Relaxed structures: I-43d Sc4C3(110) on I-42d CuGaS2(110)

1 cell of Sc4C3(110) on 1 of CuGaS2(110), with [1-1-1] along [1-11]; the film is strained by +4.3% and +2.8% in the plane and −1.7% along its normal. The learned potential PET-MAD placed the film on the substrate, for up to three pairs of terminations. DFT then relaxed up to 6 Å on each side of the interface, with the rest of the substrate held and the rest of the film rigid, and the same atoms of each slab alone.

The interface (27 C, 12 Cu, 12 Ga, 24 S and 36 Sc atoms), relaxed in r2SCAN+rVV10:
111
Lattice="6.4373 0 0 -2.0646 6.0972 0 0 0 57.6" pbc="T T F"
S 3.248 2.337 6.619
S -1.048 5.406 6.943
Ga 2.928 0.373 7.464
Cu 5.068 3.237 7.472
Cu 2.353 2.87 8.64
S 2.195 5.25 8.818
Ga 4.312 6.092 8.816
S 0.088 2.283 8.851
S 3.263 2.287 10.685
Ga -1.013 3.061 10.695
S -1.018 5.346 10.702
Cu 1.143 6.093 10.68
Cu 0 0 12.571
S 0.029 2.285 12.573
Ga 2.186 3.049 12.571
S 2.218 5.337 12.569
Ga 3.219 0 14.447
S 3.25 2.288 14.448
Cu -1.032 3.049 14.447
S -1.003 5.334 14.445
Ga 0 0 16.322
S 0.031 2.288 16.321
Cu 2.186 3.049 16.322
S 2.216 5.334 16.324
Cu 3.219 0 18.198
S 3.248 2.285 18.196
Ga -1.032 3.049 18.198
S -1.001 5.337 18.2
Cu 0 0 20.074
S 0.029 2.285 20.076
Ga 2.186 3.049 20.074
S 2.218 5.337 20.072
Ga 3.219 0 21.95
Cu -1.032 3.049 21.95
S -1.003 5.334 21.948
S 3.25 2.288 21.951
S -0.009 2.283 23.846
Cu 2.124 3.044 23.767
S 2.263 5.305 23.784
Ga -2.016 6.093 23.862
S 3.199 2.202 25.576
Ga 5.319 3.046 25.707
Cu 1.205 6.013 25.679
S -0.961 5.333 25.752
S 2.543 5.255 27.382
Ga 2.192 2.905 27.503
S -0.099 2.491 27.677
Cu -0.003 0.374 28.409
Sc 2.762 0.163 28.744
C 2.918 2.281 29.165
Sc 3.253 4.391 29.707
C -1.186 5.64 29.979
Sc 4.846 1.996 30.474
C 1.928 6.078 30.826
Sc 1.837 1.57 31.036
Sc 0.315 4.605 31.241
C 3.471 3.223 31.891
Sc 3.95 5.6 31.976
C 0.067 2.208 32.272
Sc 3.68 0.827 33.174
C -0.194 5.532 33.168
Sc 2.034 3.634 33.54
Sc 5.174 3.513 33.631
Sc 0.579 0.948 34.215
C 3.102 5.54 34.186
C 3.059 2.171 34.907
C -0.209 3.289 35.628
Sc 0.577 5.443 35.652
Sc 3.772 4.618 36.123
Sc 4.802 1.571 36.182
C 0.83 0.237 36.683
Sc 1.605 2.397 36.651
C 2.024 5.209 37.402
C 4.143 2.482 38.13
Sc -0.51 3.92 38.156
Sc 6.191 0.583 38.623
Sc 2.974 0.579 38.68
C 0.916 2.491 39.186
Sc 2.711 3.914 39.15
C -1.192 5.22 39.907
C 4.041 0.24 40.628
Sc 4.829 2.394 40.652
Sc 1.586 1.57 41.123
Sc 0.551 4.62 41.182
C 3.016 3.286 41.683
Sc 3.791 5.446 41.651
C -0.163 2.161 42.402
C -0.108 5.531 43.13
Sc 3.741 0.871 43.156
Sc 1.941 3.632 43.623
Sc 5.16 3.627 43.68
Sc 0.524 0.866 44.15
C 3.102 5.54 44.186
C 3.059 2.171 44.907
C -0.209 3.289 45.628
Sc 0.577 5.443 45.652
Sc 4.837 1.609 46.163
Sc 3.72 4.58 46.154
Sc 1.61 2.372 46.61
C 0.815 0.2 46.665
C 1.947 5.103 47.508
C 4.059 2.667 47.952
Sc -0.471 4.011 48.055
Sc 3.027 0.753 48.625
Sc 6.186 0.424 48.656
Sc 2.563 3.785 49.231
C 0.831 2.267 49.366
C -1.205 5.075 49.883
Sc 5.174 2.771 50.37
C 3.703 1.212 50.601
Sc 1.651 0.782 51.023

The strained slab of I-43d Sc4C3(110) alone (27 C and 36 Sc atoms), relaxed in r2SCAN+rVV10:
63
Lattice="6.4373 0 0 -2.0646 6.0972 0 0 0 35.84" pbc="T T F"
Sc 2.31 0.404 6.809
C 2.132 2.497 7.228
Sc 3.052 4.441 7.503
C -1.223 5.242 7.952
C 3.953 0.122 8.522
Sc 4.789 2.251 8.574
Sc 1.805 1.709 9.181
Sc 0.479 4.592 9.175
Sc 3.958 5.597 9.781
C 3.294 3.309 9.889
C -0.158 2.101 10.3
Sc 3.78 0.898 11.195
C -0.081 5.548 11.155
Sc 5.2 3.609 11.649
Sc 2.039 3.718 11.652
Sc 0.593 0.913 12.183
C 3.159 5.575 12.2
C 3.116 2.206 12.921
C -0.152 3.324 13.641
Sc 0.634 5.478 13.666
Sc 3.829 4.653 14.137
Sc 4.859 1.606 14.196
C 0.887 0.272 14.696
Sc 1.662 2.433 14.665
C 2.081 5.244 15.415
C 4.2 2.517 16.144
Sc -0.453 3.954 16.17
Sc -0.189 0.618 16.637
Sc 3.031 0.614 16.694
C 0.973 2.526 17.2
Sc 2.768 3.949 17.164
C -1.135 5.255 17.921
C 4.098 0.275 18.641
Sc 4.885 2.429 18.666
Sc 1.643 1.605 19.137
Sc 0.608 4.655 19.196
C 3.073 3.321 19.696
Sc 3.848 5.481 19.665
C -0.106 2.196 20.415
C -0.051 5.566 21.144
Sc 3.798 0.906 21.17
Sc 1.998 3.667 21.637
Sc -1.22 3.662 21.694
Sc 0.581 0.9 22.164
C 3.159 5.575 22.2
C 3.116 2.206 22.921
C -0.152 3.324 23.641
Sc 0.634 5.478 23.666
Sc 4.894 1.645 24.177
Sc 3.777 4.615 24.167
Sc 1.667 2.407 24.624
C 0.872 0.235 24.678
C 2.004 5.138 25.521
C 4.116 2.702 25.966
Sc -0.414 4.046 26.068
Sc 3.084 0.788 26.639
Sc 6.243 0.459 26.67
Sc 2.62 3.82 27.245
C 0.888 2.302 27.379
C -1.148 5.11 27.896
Sc 5.231 2.806 28.383
C 3.76 1.247 28.614
Sc 1.708 0.817 29.037

The interface (27 C, 12 Cu, 12 Ga, 24 S and 36 Sc atoms), relaxed in r2SCAN+rVV10:
111
Lattice="6.4373 0 0 -2.0646 6.0972 0 0 0 60.48" pbc="T T F"
S 3.248 2.337 7.673
S -1.048 5.406 7.998
Ga 2.928 0.373 8.518
Cu 5.068 3.237 8.527
Cu 2.353 2.87 9.695
S 0.088 2.283 9.906
S 2.195 5.25 9.873
Ga 4.312 6.092 9.87
S 3.263 2.287 11.739
Ga -1.013 3.061 11.749
Cu 1.143 6.093 11.735
S -1.018 5.346 11.757
Cu 0 0 13.625
S 0.029 2.285 13.627
Ga 2.186 3.049 13.625
S 2.218 5.337 13.623
Ga 3.219 0 15.501
S 3.25 2.288 15.503
Cu -1.032 3.049 15.501
S -1.003 5.334 15.499
Ga 0 0 17.377
S 0.031 2.288 17.375
Cu 2.186 3.049 17.377
S 2.216 5.334 17.379
Cu 3.219 0 19.253
S 3.248 2.285 19.251
Ga -1.032 3.049 19.253
S -1.001 5.337 19.254
Cu 0 0 21.128
S 0.029 2.285 21.13
Ga 2.186 3.049 21.128
S 2.218 5.337 21.127
Ga 3.219 0 23.004
S 3.25 2.288 23.006
Cu -1.032 3.049 23.004
S -1.003 5.334 23.003
Ga 0.004 0.038 24.841
S 0.077 2.306 24.799
S 2.23 5.349 24.908
Cu 2.25 3.041 24.971
Ga 5.297 3.045 26.575
S -0.911 5.327 26.674
Cu 3.36 0.066 26.861
S 3.194 2.356 26.961
Cu 3.86 6.059 27.912
S 0 2.209 28.361
S 2.036 5.317 28.871
Ga 1.99 3.066 29.312
Sc 4.436 1.577 29.817
Sc 0.819 0.316 30.53
C 2.501 2.012 30.805
C 5.623 1.384 31.505
C -0.737 5.004 32.145
Sc 3.166 0.236 32.307
Sc 1.235 2.99 32.535
Sc 4.513 3.085 32.573
Sc 6.218 0.128 33.288
C 2.323 4.849 33.368
C 2.411 1.603 33.927
C -0.86 2.599 34.556
Sc -0.042 4.721 34.673
Sc 4.122 0.914 35.199
Sc 3.098 3.884 35.155
Sc 0.935 1.71 35.643
C -1.891 5.647 35.7
C 1.37 4.527 36.421
C 3.477 1.789 37.141
Sc 5.265 3.225 37.166
Sc 3.459 5.987 37.637
Sc 0.243 5.984 37.696
C 0.253 1.795 38.196
Sc 2.051 3.221 38.165
C 4.58 4.52 38.915
C 1.317 5.653 39.644
Sc 4.171 1.707 39.67
Sc 0.926 0.887 40.137
Sc -0.111 3.935 40.194
C 2.361 2.599 40.7
Sc 3.133 4.755 40.664
C 5.621 1.478 41.421
C -0.774 4.838 42.141
Sc 3.079 0.177 42.166
Sc 1.273 2.938 42.637
Sc 4.494 2.936 42.696
Sc 6.302 0.173 43.165
C 2.439 4.843 43.196
C 2.393 1.472 43.915
C -0.869 2.604 44.644
Sc -0.08 4.755 44.67
Sc 3.112 3.935 45.137
Sc 4.14 0.886 45.194
Sc 0.946 1.707 45.664
C -1.891 5.647 45.7
C 1.37 4.527 46.421
C 3.477 1.789 47.141
Sc 5.265 3.225 47.166
Sc 3.465 5.981 47.611
Sc 0.184 5.955 47.666
C 0.286 1.778 48.153
Sc 2.005 3.265 48.177
C 4.665 4.596 48.869
C 1.28 5.577 49.505
Sc 4.113 1.599 49.591
Sc 1.012 0.968 50.095
Sc -0.116 3.982 50.432
Sc 3.133 4.874 50.565
C 2.471 2.662 50.682
C 5.591 1.423 51.351
C -1.577 4.672 52.005
Sc 4.048 2.678 52.335
Sc 0.253 0.414 52.859

The strained slab of I-43d Sc4C3(110) alone (27 C and 36 Sc atoms), relaxed in r2SCAN+rVV10:
63
Lattice="6.4373 0 0 -2.0646 6.0972 0 0 0 36" pbc="T T F"
Sc 4.22 2.216 6.544
Sc 0.779 0.438 7.105
C 2.395 1.856 7.401
C 5.47 1.419 8.035
C -0.775 4.998 8.706
Sc 3.183 0.27 8.833
Sc 1.295 3.013 9
Sc 4.513 3.082 9.305
Sc 6.197 0.116 9.828
C 2.336 4.851 9.948
C 2.44 1.639 10.521
C -0.885 2.637 11.22
Sc -0.02 4.742 11.24
Sc 3.092 3.896 11.75
Sc 4.122 0.919 11.785
Sc 0.94 1.723 12.204
C -1.891 5.669 12.284
C 1.369 4.548 13.005
C 3.476 1.81 13.726
Sc 5.264 3.247 13.75
Sc 3.458 6.008 14.221
Sc 0.242 6.006 14.28
Sc 2.05 3.243 14.749
C 0.252 1.816 14.78
C 4.579 4.542 15.499
C 1.317 5.674 16.228
Sc 4.17 1.728 16.254
Sc 0.925 0.908 16.721
Sc -0.112 3.956 16.778
Sc 3.132 4.777 17.248
C 2.36 2.62 17.284
C 5.62 1.499 18.005
C -0.775 4.859 18.726
Sc 3.078 0.198 18.75
Sc 1.272 2.96 19.221
Sc 4.493 2.957 19.28
Sc 6.301 0.194 19.749
C 2.439 4.865 19.78
C 2.393 1.493 20.499
C -0.87 2.626 21.228
Sc -0.081 4.777 21.254
Sc 3.111 3.957 21.721
Sc 4.139 0.908 21.778
Sc 0.945 1.728 22.248
C -1.891 5.669 22.284
C 1.369 4.548 23.005
C 3.476 1.81 23.726
Sc 5.264 3.247 23.75
Sc 0.183 5.976 24.25
Sc 3.464 6.003 24.195
C 0.285 1.8 24.737
Sc 2.005 3.287 24.761
C 4.664 4.617 25.454
C 1.279 5.598 26.089
Sc 4.112 1.621 26.175
Sc 1.011 0.989 26.68
Sc -0.117 4.004 27.016
Sc 3.132 4.895 27.149
C 2.47 2.683 27.266
C 5.59 1.444 27.936
C -1.578 4.693 28.589
Sc 4.047 2.699 28.919
Sc 0.252 0.436 29.443
